Relaxed crystal structures

Nb2O3Br3 (C2), relaxed in r2SCAN+rVV10:
{"group": "C2", "cell": {"a": 16.708, "b": 3.844, "c": 13.785, "beta": 129.89}, "sites": [["Nb", "4c", 0.0004, -0.0067, 0.1093], ["Nb", "4c", 0.0092, 0, 0.4021], ["O", "4c", 0.0001, 0.4705, 0.1144], ["O", "4c", 0.0112, 0.4735, 0.3856], ["O", "4c", 0.0976, 0.9792, 0.5814], ["Br", "4c", 0.163, 0.9666, 0.1266], ["Br", "4c", 0.1478, 0.9618, 0.3631], ["Br", "4c", 0.861, 0.9621, 0.1465]]}

NbSe2Br2 (C2/m), relaxed in rVV10:
{"group": "C2/m", "cell": {"a": 6.74, "b": 11.887, "c": 7.106, "beta": 111.87}, "sites": [["Nb", "4g", 0, 0.1256, 0], ["Se", "4i", 0.1449, 0, 0.3372], ["Se", "4i", 0.3516, 0, 0.1361], ["Br", "8j", 0.7786, 0.2081, 0.2359]]}

NbOBr3 (Ama2), relaxed in r2SCAN+rVV10:
{"group": "Ama2", "cell": {"a": 9.845, "b": 14.396, "c": 3.943}, "sites": [["Nb", "4a", 0, 0, 0], ["O", "4a", 0, 0, 0.4469], ["Br", "4b", 0.25, 0.0725, 0.9371], ["Br", "8c", 0.9172, 0.1602, 0.9238]]}
